Relaxed crystal structures

C6H10S (C2/c), relaxed in r2SCAN+D4:
{"group": "C2/c", "cell": {"a": 11.095, "b": 10.196, "c": 5.949, "beta": 102.74}, "sites": [["C", "8f", 0.0638, 0.2177, 0.0714], ["C", "8f", 0.1735, 0.2874, 0.2074], ["C", "8f", 0.1785, 0.4156, 0.2492], ["H", "8f", 0.0088, 0.2858, 0.5102], ["H", "8f", 0.0881, 0.1553, 0.9389], ["H", "8f", 0.1008, 0.4792, 0.1794], ["H", "8f", 0.2522, 0.2257, 0.2808], ["H", "8f", 0.2396, 0.0391, 0.647], ["S", "4e", 0, 0.103, 0.25]]}

HgSH (P21/c), relaxed in r2SCAN+D4:
{"group": "P2_1/c", "cell": {"a": 6.303, "b": 6.694, "c": 6.438, "beta": 115.11}, "sites": [["Hg", "4e", 0.1512, 0.049, 0.4209], ["H", "4e", 0.2755, -0.0739, 0.0503], ["S", "4e", 0.3688, 0.0871, 0.1832]]}

H2S5 (C2/c), relaxed in r2SCAN+D4:
{"group": "C2/c", "cell": {"a": 15.437, "b": 4.401, "c": 9.734, "beta": 118.93}, "sites": [["H", "8f", 0.0852, -0.0969, 0.1246], ["S", "4e", 0, 0.5628, 0.25], ["S", "8f", 0.1235, 0.2886, 0.3477], ["S", "8f", 0.147, 0.1452, 0.168]]}

C2H6S2 (P21/c), relaxed in r2SCAN+D4:
{"group": "P2_1/c", "cell": {"a": 5.134, "b": 14.215, "c": 6.656, "beta": 107.96}, "sites": [["C", "4e", 0.0915, 0.1551, 0.4434], ["C", "4e", 0.2288, 0.5993, 0.6356], ["H", "4e", 0.0072, 0.6068, 0.5743], ["H", "4e", 0.0339, 0.227, 0.4655], ["H", "4e", 0.1885, 0.1227, 0.5968], ["H", "4e", 0.2328, 0.1527, 0.3506], ["H", "4e", 0.2843, 0.5255, 0.6631], ["H", "4e", 0.3044, 0.6383, 0.7833], ["S", "4e", 0.2108, 0.585, 0.1769], ["S", "4e", 0.3918, 0.6511, 0.4564]]}

C2H6Se2 (Fdd2), relaxed in r2SCAN+D4:
{"group": "Fdd2", "cell": {"a": 17.698, "b": 22.047, "c": 5.144}, "sites": [["C", "16b", 0.0443, 0.0952, 0], ["C", "16b", 0.0689, 0.2369, 0.5119], ["H", "16b", 0.0065, 0.3836, 0.4228], ["H", "16b", 0.0142, 0.2188, 0.5677], ["H", "16b", 0.0363, 0.0463, 1.0141], ["H", "16b", 0.0593, 0.1131, 0.1898], ["H", "16b", 0.0681, 0.2862, 0.5199], ["H", "16b", 0.085, 0.2219, 0.3183], ["Se", "16b", 0.1045, 0.4612, 0.0131], ["Se", "16b", 0.128, 0.1065, 0.7556]]}

CH4 (I-43m), relaxed in r2SCAN+D4:
{"group": "I-43m", "cell": {"a": 4.547}, "sites": [["C", "2a", 0, 0, 0], ["H", "8c", 0.1382, 0.1382, 0.1382]]}

C3H8S2 (P21/c), relaxed in r2SCAN+D4:
{"group": "P2_1/c", "cell": {"a": 6.881, "b": 10.475, "c": 7.83, "beta": 108.8}, "sites": [["C", "4e", 0.0806, 0.2163, 0.2206], ["C", "4e", 0.2254, 0.6084, 0.9326], ["C", "4e", 0.4074, 0.5623, 0.6703], ["H", "4e", 0.0357, 0.6663, 0.2378], ["H", "4e", 0.0794, 0.1819, 0.0888], ["H", "4e", 0.2304, 0.1989, 0.3204], ["H", "4e", 0.2391, 0.6613, 0.0561], ["H", "4e", 0.2595, 0.5083, 0.968], ["H", "4e", 0.2495, 0.5533, 0.5808], ["H", "4e", 0.4669, 0.0307, 0.2251], ["H", "4e", 0.4981, 0.1002, 0.9057], ["S", "4e", 0.0362, 0.1142, 0.7166], ["S", "4e", 0.4196, 0.6746, 0.8475]]}

C5H8S2 (P21/c), relaxed in r2SCAN+D4:
{"group": "P2_1/c", "cell": {"a": 5.737, "b": 19.019, "c": 5.713, "beta": 108.85}, "sites": [["C", "4e", 0.0245, 0.1187, 0.219], ["C", "4e", 0.036, 0.6512, 0.5393], ["C", "4e", 0.1501, 0.0466, 0.2774], ["C", "4e", 0.2145, 0.1592, 0.4289], ["C", "4e", 0.2378, 0.6256, 0.2685], ["H", "4e", 0.0295, 0.0027, 0.2812], ["H", "4e", 0.1039, 0.1851, 0.9292], ["H", "4e", 0.0979, 0.6124, 0.6869], ["H", "4e", 0.1392, 0.1938, 0.5384], ["H", "4e", 0.2562, 0.6396, 0.0906], ["H", "4e", 0.2614, 0.0337, 0.1604], ["H", "4e", 0.3518, 0.5799, 0.346], ["H", "4e", 0.3505, 0.1876, 0.3692], ["S", "4e", 0.3021, 0.6971, 0.4982], ["S", "4e", 0.3434, 0.0769, 0.5852]]}

H2S3 (Fdd2), relaxed in r2SCAN+D4:
{"group": "Fdd2", "cell": {"a": 11.722, "b": 14.51, "c": 4.412}, "sites": [["H", "16b", 0.074, 0.1776, 0], ["S", "8a", 0, 0, 0.0303], ["S", "16b", 0.1086, 0.2663, 0.005]]}

HgC4H10S2 (C2/c), relaxed in r2SCAN+D4:
{"group": "C2/c", "cell": {"a": 7.295, "b": 4.363, "c": 23.02, "beta": 95.88}, "sites": [["Hg", "4e", 0, 0.1816, 0.25], ["C", "8f", 0.1099, 0.0412, 0.6194], ["C", "8f", 0.2012, 0.0325, 0.0648], ["H", "8f", 0.0344, 0.027, 0.3855], ["H", "8f", 0.1159, 0.286, 0.6291], ["H", "8f", 0.1358, 0.0984, 0.5278], ["H", "8f", 0.1525, 0.4747, 0.4301], ["H", "8f", 0.1893, 0.2757, 0.0538], ["S", "8f", 0.225, 0.1612, 0.1828]]}

C2H6Te2 (C2/c), relaxed in r2SCAN+D4:
{"group": "C2/c", "cell": {"a": 12.393, "b": 8.568, "c": 5.582, "beta": 106.93}, "sites": [["C", "8f", 0.1329, 0.1471, 0.0527], ["H", "8f", 0.0998, 0.1908, 0.8627], ["H", "8f", 0.0897, 0.0417, 0.0818], ["H", "8f", 0.2228, 0.1238, 0.095], ["Te", "8f", 0.1154, 0.3248, 0.3132]]}
